Relaxed structures from a DFT study of interstitial H at the (011) twin boundary in C54 TiSi2

They can include metastable forms and reference structures, such as a clean host or a free molecule. Learned potentials proposed many of the starting structures, and made any amorphous part.

A slab (HSi128Ti64), relaxed in r2SCAN with the first 40 atoms held:
193
Lattice="9.5577 5.9227 0 -9.5577 5.9227 0 0 0 36.36" pbc="T T F"
Si 0.636 0.672 14.702
Si -5.349 3.63 14.705
Si -0.57 3.63 14.705
Si 4.209 3.63 14.705
Si -4.143 6.595 14.702
Si 0.636 6.595 14.702
Si 5.415 6.595 14.702
Si -0.57 9.553 14.705
Si -2.964 2.669 15.547
Si 1.815 2.669 15.547
Si -6.527 5.633 15.548
Si -1.748 5.633 15.548
Si 3.031 5.633 15.548
Si 7.81 5.633 15.548
Si -2.964 8.592 15.547
Si 1.815 8.592 15.547
Ti -0.604 1.732 16.701
Ti -4.108 4.691 16.7
Ti 0.671 4.692 16.7
Ti 5.45 4.691 16.7
Ti -5.383 7.656 16.701
Ti -0.604 7.655 16.701
Ti 4.175 7.655 16.701
Ti 0.671 10.614 16.7
Si -2.963 2.673 17.856
Si 1.816 2.673 17.856
Si -6.526 5.635 17.856
Si -1.747 5.635 17.856
Si 3.032 5.635 17.856
Si 7.811 5.635 17.856
Si -2.963 8.596 17.856
Si 1.816 8.596 17.856
Si 0.637 0.671 18.694
Si -5.348 3.632 18.695
Si -0.569 3.632 18.695
Si 4.21 3.632 18.695
Si -4.142 6.594 18.694
Si 0.637 6.594 18.694
Si 5.416 6.594 18.694
Si -0.569 9.555 18.695
H 4.973 5.962 5.396
Si -0.095 3.037 6.521
Si 4.472 3.132 6.546
Si -0.24 9.005 6.505
Si 4.555 8.984 6.518
Si 4.278 5.482 6.634
Si -5.438 5.328 6.912
Si -0.6 5.312 6.895
Si -0.66 11.266 6.897
Ti 6.622 4.244 7.739
Ti 1.902 4.343 7.703
Ti -1.753 1.427 7.778
Ti -2.951 4.297 7.752
Ti -6.543 7.338 7.811
Ti -1.745 7.305 7.815
Ti 1.821 10.21 7.751
Ti 2.99 7.324 7.861
Si 0.666 0.416 8.725
Si -4.11 6.331 8.74
Si 5.441 6.339 8.665
Si -5.344 3.402 8.824
Si -0.542 3.405 8.81
Si 0.661 6.317 8.759
Si -0.551 9.316 8.829
Si 4.229 3.377 8.859
Si -2.965 2.43 9.711
Si 1.815 2.464 9.719
Si -1.721 5.345 9.738
Si 3.04 5.349 9.746
Si -6.506 5.359 9.729
Si 7.832 5.363 9.705
Si -2.957 8.35 9.732
Si 1.801 8.373 9.749
Ti -0.559 1.479 10.703
Ti -4.129 4.466 10.729
Ti 0.646 4.462 10.747
Ti 5.435 4.48 10.714
Ti -5.342 7.404 10.702
Ti -0.568 7.399 10.712
Ti 4.219 7.399 10.691
Ti 0.646 10.405 10.729
Si -1.753 3.524 11.687
Si 3.026 3.53 11.684
Si -7.724 6.509 11.673
Si -2.949 6.505 11.671
Si 1.829 6.502 11.671
Si 6.615 6.514 11.659
Si 3.027 9.449 11.688
Si -1.754 9.456 11.683
Si 0.621 2.517 12.723
Si -5.333 5.481 12.721
Si -0.56 5.479 12.73
Si 4.23 5.481 12.718
Si -4.156 8.441 12.717
Si 0.621 8.446 12.72
Si 5.399 8.438 12.715
Si -0.554 11.406 12.725
Ti -1.748 1.593 13.67
Ti -2.965 4.551 13.674
Ti 1.815 4.554 13.671
Ti 6.594 4.556 13.67
Ti -6.526 7.513 13.675
Ti -1.75 7.518 13.671
Ti 3.031 7.514 13.669
Ti 1.815 10.478 13.673
Ti -1.744 1.595 19.729
Ti -2.966 4.557 19.727
Ti 1.812 4.556 19.727
Ti 6.591 4.556 19.727
Ti -6.523 7.518 19.729
Ti -1.744 7.518 19.729
Ti 3.035 7.518 19.729
Ti 1.813 10.479 19.727
Si 0.624 2.529 20.683
Si -5.334 5.488 20.682
Si -0.555 5.488 20.681
Si 4.223 5.487 20.682
Si -4.155 8.452 20.683
Si 0.624 8.452 20.683
Si 5.403 8.451 20.683
Si -0.555 11.41 20.682
Si -1.756 3.541 21.724
Si 3.023 3.541 21.724
Si -7.737 6.497 21.721
Si -2.958 6.497 21.721
Si 1.821 6.497 21.721
Si 6.6 6.497 21.721
Si -1.756 9.463 21.724
Si 3.023 9.463 21.724
Ti -0.562 1.498 22.678
Ti -4.153 4.46 22.681
Ti 0.626 4.46 22.681
Ti 5.405 4.46 22.681
Ti -5.341 7.42 22.678
Ti -0.562 7.42 22.678
Ti 4.217 7.42 22.679
Ti 0.626 10.383 22.681
Si -2.954 2.422 23.634
Si 1.825 2.422 23.634
Si -6.539 5.382 23.639
Si -1.76 5.382 23.639
Si 3.019 5.382 23.639
Si 7.798 5.382 23.639
Si -2.954 8.345 23.634
Si 1.825 8.345 23.634
Si 0.633 0.456 24.668
Si -5.336 3.437 24.684
Si -0.557 3.437 24.684
Si 4.222 3.437 24.684
Si -4.146 6.379 24.668
Si 0.633 6.379 24.668
Si 5.412 6.379 24.668
Si -0.557 9.36 24.684
Ti -1.743 1.41 25.631
Ti -6.522 7.332 25.631
Ti -1.743 7.332 25.631
Ti 3.036 7.332 25.631
Ti -2.956 4.339 25.654
Ti 1.823 4.34 25.655
Ti 6.602 4.339 25.654
Ti 1.823 10.262 25.654
Si 0.664 2.294 26.633
Si -5.355 5.305 26.633
Si -0.576 5.305 26.633
Si 4.202 5.305 26.633
Si -4.114 8.217 26.633
Si 0.664 8.217 26.633
Si 5.443 8.217 26.633
Si -0.576 11.227 26.633
Si -7.723 6.259 27.54
Si -2.945 6.259 27.54
Si 1.834 6.259 27.54
Si 6.613 6.259 27.54
Si -1.721 3.275 27.624
Si 3.057 3.275 27.624
Si -1.721 9.198 27.624
Si 3.057 9.198 27.624
Ti -0.564 1.225 28.611
Ti -4.159 4.274 28.557
Ti 0.621 4.274 28.557
Ti 5.399 4.274 28.557
Ti -5.343 7.148 28.611
Ti -0.564 7.148 28.611
Ti 4.215 7.148 28.611
Ti 0.62 10.197 28.557
Si -3.042 2.278 29.452
Si 1.737 2.277 29.452
Si -3.042 8.2 29.452
Si 1.737 8.2 29.452
Si -7.384 5.939 29.86
Si -2.606 5.939 29.86
Si 2.174 5.939 29.86
Si 6.952 5.939 29.86

A slab (HSi128Ti64), relaxed in r2SCAN with the first 40 atoms held:
193
Lattice="9.5577 5.9227 0 -9.5577 5.9227 0 0 0 36.36" pbc="T T F"
Si 0.636 0.672 14.702
Si -5.349 3.63 14.705
Si -0.57 3.63 14.705
Si 4.209 3.63 14.705
Si -4.143 6.595 14.702
Si 0.636 6.595 14.702
Si 5.415 6.595 14.702
Si -0.57 9.553 14.705
Si -2.964 2.669 15.547
Si 1.815 2.669 15.547
Si -6.527 5.633 15.548
Si -1.748 5.633 15.548
Si 3.031 5.633 15.548
Si 7.81 5.633 15.548
Si -2.964 8.592 15.547
Si 1.815 8.592 15.547
Ti -0.604 1.732 16.701
Ti -4.108 4.691 16.7
Ti 0.671 4.692 16.7
Ti 5.45 4.691 16.7
Ti -5.383 7.656 16.701
Ti -0.604 7.655 16.701
Ti 4.175 7.655 16.701
Ti 0.671 10.614 16.7
Si -2.963 2.673 17.856
Si 1.816 2.673 17.856
Si -6.526 5.635 17.856
Si -1.747 5.635 17.856
Si 3.032 5.635 17.856
Si 7.811 5.635 17.856
Si -2.963 8.596 17.856
Si 1.816 8.596 17.856
Si 0.637 0.671 18.694
Si -5.348 3.632 18.695
Si -0.569 3.632 18.695
Si 4.21 3.632 18.695
Si -4.142 6.594 18.694
Si 0.637 6.594 18.694
Si 5.416 6.594 18.694
Si -0.569 9.555 18.695
Si -0.213 3.078 6.499
Si 4.565 3.078 6.499
Si -0.213 9.001 6.499
Si 4.565 9.001 6.499
Si -5.43 5.34 6.906
Si -0.651 5.34 6.906
Si 4.128 5.34 6.906
Si -0.651 11.263 6.906
Ti -2.95 4.286 7.747
Ti 1.828 4.286 7.747
Ti 6.607 4.286 7.747
Ti 1.828 10.209 7.747
Ti -1.768 1.414 7.801
Ti -6.547 7.336 7.801
Ti -1.768 7.336 7.801
Ti 3.011 7.336 7.801
Si -8.89 6.335 8.734
Si -4.111 6.335 8.734
Si 0.668 6.335 8.734
Si 5.447 6.335 8.734
Si -5.333 3.397 8.818
Si -0.554 3.397 8.818
Si 4.225 3.397 8.818
Si -0.554 9.32 8.818
Si -2.967 2.441 9.727
Si 1.812 2.441 9.727
Si -6.502 5.354 9.726
Si -1.723 5.355 9.726
Si 3.056 5.354 9.726
Si 7.835 5.355 9.726
Si -2.967 8.364 9.727
Si 1.812 8.364 9.727
Ti -0.564 1.478 10.704
Ti -4.131 4.471 10.728
Ti 0.648 4.471 10.728
Ti 5.427 4.471 10.728
Ti -5.343 7.4 10.703
Ti -0.564 7.4 10.704
Ti 4.215 7.4 10.704
Ti 0.648 10.394 10.728
Si -1.753 3.527 11.686
Si 3.026 3.527 11.686
Si -7.726 6.507 11.669
Si -2.948 6.507 11.668
Si 1.831 6.507 11.669
Si 6.61 6.507 11.669
Si -1.753 9.45 11.686
Si 3.026 9.45 11.686
Si 0.621 2.518 12.719
Si -5.333 5.48 12.723
Si -0.554 5.481 12.723
Si 4.224 5.48 12.723
Si -4.157 8.44 12.719
Si 0.622 8.44 12.719
Si 5.401 8.44 12.719
Si -0.554 11.403 12.723
Ti -1.749 1.593 13.67
Ti -2.965 4.554 13.672
Ti 1.814 4.553 13.672
Ti 6.593 4.554 13.672
Ti -6.528 7.516 13.67
Ti -1.749 7.516 13.67
Ti 3.03 7.516 13.671
Ti 1.814 10.476 13.672
Ti -1.744 1.595 19.73
Ti -2.966 4.557 19.727
Ti 1.812 4.557 19.727
Ti 6.591 4.556 19.727
Ti -6.523 7.518 19.729
Ti -1.744 7.519 19.729
Ti 3.034 7.518 19.73
Ti 1.813 10.479 19.727
Si 0.624 2.529 20.682
Si -5.334 5.488 20.682
Si -0.555 5.489 20.681
Si 4.224 5.488 20.682
Si -4.156 8.452 20.683
Si 0.624 8.452 20.682
Si 5.402 8.453 20.683
Si -0.556 11.41 20.681
Si -1.756 3.543 21.725
Si 3.023 3.541 21.725
Si -7.737 6.498 21.721
Si -2.958 6.497 21.721
Si 1.82 6.498 21.722
Si 6.599 6.498 21.723
Si -1.756 9.463 21.725
Si 3.023 9.464 21.725
Ti -0.562 1.499 22.678
Ti -4.153 4.461 22.682
Ti 0.626 4.461 22.68
Ti 5.405 4.46 22.682
Ti -5.341 7.42 22.678
Ti -0.562 7.418 22.677
Ti 4.216 7.42 22.677
Ti 0.626 10.382 22.68
Si -2.954 2.423 23.633
Si 1.827 2.423 23.634
Si -6.54 5.384 23.641
Si -1.762 5.382 23.64
Si 3.017 5.383 23.64
Si 7.799 5.38 23.637
Si -2.954 8.341 23.634
Si 1.824 8.34 23.631
Si 0.631 0.458 24.666
Si -5.336 3.435 24.682
Si -0.559 3.448 24.686
Si 4.22 3.438 24.683
Si -4.145 6.378 24.668
Si 0.629 6.378 24.673
Si 5.412 6.382 24.667
Si -0.559 9.349 24.676
Ti -1.746 1.418 25.63
Ti 6.598 4.337 25.65
Ti -6.522 7.338 25.641
Ti -1.744 7.327 25.634
Ti 3.032 7.335 25.634
Ti -2.951 4.338 25.66
Ti 1.823 4.34 25.655
Ti 1.819 10.261 25.651
Si 0.653 2.288 26.607
Si -5.347 5.302 26.627
Si -0.575 5.296 26.647
Si 4.206 5.313 26.633
Si -4.111 8.213 26.632
Si 0.661 8.213 26.635
Si 5.44 8.223 26.633
Si -0.594 11.219 26.609
Si -7.729 6.211 27.513
Si -2.944 6.254 27.547
Si 1.84 6.258 27.547
Si 6.601 6.261 27.53
Si -1.709 3.289 27.648
Si 3.068 3.288 27.615
Si -1.728 9.187 27.62
Si 3.053 9.203 27.618
Ti 5.406 4.268 28.548
Ti 0.585 10.2 28.543
Ti -0.575 1.201 28.574
Ti -4.165 4.269 28.561
Ti 0.667 4.271 28.617
Ti -5.349 7.142 28.605
Ti -0.561 7.141 28.615
Ti 4.211 7.16 28.609
Si 1.732 2.204 29.349
Si -3.032 2.279 29.46
Si -3.044 8.193 29.457
Si 1.723 8.264 29.456
Si 6.972 5.933 29.845
Si -7.382 5.908 29.863
Si -2.605 5.931 29.864
Si 2.136 6.037 29.889
H 1.496 3.504 30.247

A slab (HSi128Ti64), relaxed in r2SCAN with the first 40 atoms held:
193
Lattice="9.5577 5.9227 0 -9.5577 5.9227 0 0 0 36.36" pbc="T T F"
Si 0.636 0.672 14.702
Si -5.349 3.63 14.705
Si -0.57 3.63 14.705
Si 4.209 3.63 14.705
Si -4.143 6.595 14.702
Si 0.636 6.595 14.702
Si 5.415 6.595 14.702
Si -0.57 9.553 14.705
Si -2.964 2.669 15.547
Si 1.815 2.669 15.547
Si -6.527 5.633 15.548
Si -1.748 5.633 15.548
Si 3.031 5.633 15.548
Si 7.81 5.633 15.548
Si -2.964 8.592 15.547
Si 1.815 8.592 15.547
Ti -0.604 1.732 16.701
Ti -4.108 4.691 16.7
Ti 0.671 4.692 16.7
Ti 5.45 4.691 16.7
Ti -5.383 7.656 16.701
Ti -0.604 7.655 16.701
Ti 4.175 7.655 16.701
Ti 0.671 10.614 16.7
Si -2.963 2.673 17.856
Si 1.816 2.673 17.856
Si -6.526 5.635 17.856
Si -1.747 5.635 17.856
Si 3.032 5.635 17.856
Si 7.811 5.635 17.856
Si -2.963 8.596 17.856
Si 1.816 8.596 17.856
Si 0.637 0.671 18.694
Si -5.348 3.632 18.695
Si -0.569 3.632 18.695
Si 4.21 3.632 18.695
Si -4.142 6.594 18.694
Si 0.637 6.594 18.694
Si 5.416 6.594 18.694
Si -0.569 9.555 18.695
Si -0.216 3.078 6.498
Si 4.563 3.078 6.498
Si -0.215 9.001 6.498
Si 4.563 9.001 6.498
Si -5.431 5.34 6.905
Si -0.652 5.34 6.905
Si 4.127 5.34 6.905
Si -0.652 11.263 6.905
Ti -2.95 4.285 7.747
Ti 1.829 4.285 7.746
Ti 6.608 4.285 7.747
Ti 1.829 10.208 7.746
Ti -1.767 1.413 7.802
Ti -6.546 7.336 7.802
Ti -1.767 7.336 7.802
Ti 3.012 7.336 7.802
Si -8.889 6.335 8.734
Si -4.11 6.334 8.734
Si 0.669 6.335 8.734
Si 5.447 6.335 8.734
Si -5.333 3.397 8.818
Si -0.554 3.397 8.818
Si 4.225 3.397 8.818
Si -0.554 9.32 8.818
Si -2.967 2.44 9.727
Si 1.812 2.44 9.727
Si -6.502 5.354 9.726
Si -1.723 5.354 9.726
Si 3.056 5.354 9.726
Si 7.835 5.354 9.726
Si -2.967 8.363 9.727
Si 1.812 8.363 9.727
Ti -0.564 1.477 10.703
Ti -4.131 4.471 10.728
Ti 0.648 4.471 10.728
Ti 5.427 4.471 10.728
Ti -5.343 7.4 10.703
Ti -0.564 7.4 10.703
Ti 4.215 7.4 10.703
Ti 0.648 10.394 10.728
Si -1.752 3.527 11.686
Si 3.026 3.527 11.686
Si -7.726 6.507 11.668
Si -2.947 6.507 11.668
Si 1.831 6.507 11.668
Si 6.611 6.507 11.668
Si -1.752 9.45 11.686
Si 3.026 9.45 11.686
Si 0.622 2.517 12.719
Si -5.333 5.48 12.723
Si -0.554 5.48 12.723
Si 4.225 5.48 12.723
Si -4.157 8.44 12.719
Si 0.622 8.44 12.719
Si 5.4 8.44 12.719
Si -0.554 11.403 12.723
Ti -1.749 1.593 13.671
Ti -2.965 4.553 13.672
Ti 1.814 4.553 13.672
Ti 6.593 4.554 13.672
Ti -6.528 7.515 13.67
Ti -1.749 7.516 13.67
Ti 3.03 7.515 13.67
Ti 1.814 10.476 13.672
Ti -1.745 1.594 19.73
Ti -2.967 4.556 19.727
Ti 1.813 4.555 19.73
Ti 6.592 4.557 19.728
Ti -6.524 7.518 19.728
Ti -1.745 7.516 19.727
Ti 3.033 7.519 19.727
Ti 1.813 10.477 19.727
Si 0.623 2.527 20.684
Si -5.334 5.489 20.681
Si -0.558 5.488 20.683
Si 4.224 5.49 20.683
Si -4.155 8.451 20.683
Si 0.624 8.451 20.685
Si 5.401 8.45 20.683
Si -0.556 11.409 20.684
Si -1.761 3.535 21.723
Si 3.026 3.538 21.724
Si -7.735 6.497 21.722
Si -2.959 6.497 21.721
Si 1.824 6.501 21.721
Si 6.599 6.502 21.728
Si -1.758 9.46 21.723
Si 3.025 9.462 21.722
Ti -0.565 1.497 22.68
Ti -4.15 4.456 22.681
Ti 0.63 4.462 22.677
Ti 5.408 4.458 22.682
Ti -5.341 7.419 22.681
Ti -0.563 7.42 22.68
Ti 4.219 7.423 22.683
Ti 0.63 10.383 22.685
Si -2.953 2.424 23.647
Si 1.82 2.423 23.636
Si -6.537 5.385 23.637
Si -1.757 5.38 23.639
Si 3.026 5.385 23.635
Si 7.798 5.375 23.638
Si -2.956 8.339 23.632
Si 1.829 8.342 23.634
Si 0.621 0.461 24.667
Si -5.333 3.445 24.688
Si -0.571 3.423 24.671
Si 4.215 3.438 24.679
Si -4.152 6.381 24.674
Si 0.636 6.382 24.666
Si 5.407 6.372 24.677
Si -0.562 9.339 24.677
Ti 1.821 4.346 25.625
Ti 6.596 4.347 25.649
Ti -6.533 7.332 25.639
Ti -1.754 7.297 25.627
Ti 3.042 7.33 25.638
Ti 1.813 10.268 25.628
Ti -1.764 1.396 25.651
Ti -2.95 4.367 25.658
Si 0.631 2.336 26.644
Si -5.351 5.304 26.64
Si -0.56 5.281 26.587
Si -4.125 8.204 26.598
Si 5.421 8.277 26.63
Si -0.59 11.204 26.614
Si 4.227 5.281 26.677
Si 0.662 8.238 26.652
Si 1.848 6.243 27.517
Si -7.78 6.254 27.529
Si -1.713 9.157 27.541
Si 3.003 3.321 27.594
Si 6.551 6.218 27.642
Si 3.029 9.245 27.604
Si -2.938 6.3 27.67
Si -1.752 3.364 27.762
Ti -0.572 1.246 28.612
Ti 5.477 4.055 28.584
Ti -4.161 4.256 28.599
Ti 0.567 4.319 28.611
Ti -5.418 7.249 28.561
Ti 4.17 7.235 28.568
Ti -0.46 7.104 28.662
Ti 0.51 10.207 28.651
Si -2.992 1.993 29.389
Si 1.704 2.268 29.427
Si -1.907 5.076 29.502
Si 7.702 5.259 29.545
Si 1.798 8.303 29.493
H -4.584 8.537 29.64
Si -7.3 5.915 29.811
Si 2.129 6.043 29.853
Si -1.905 8.89 29.852
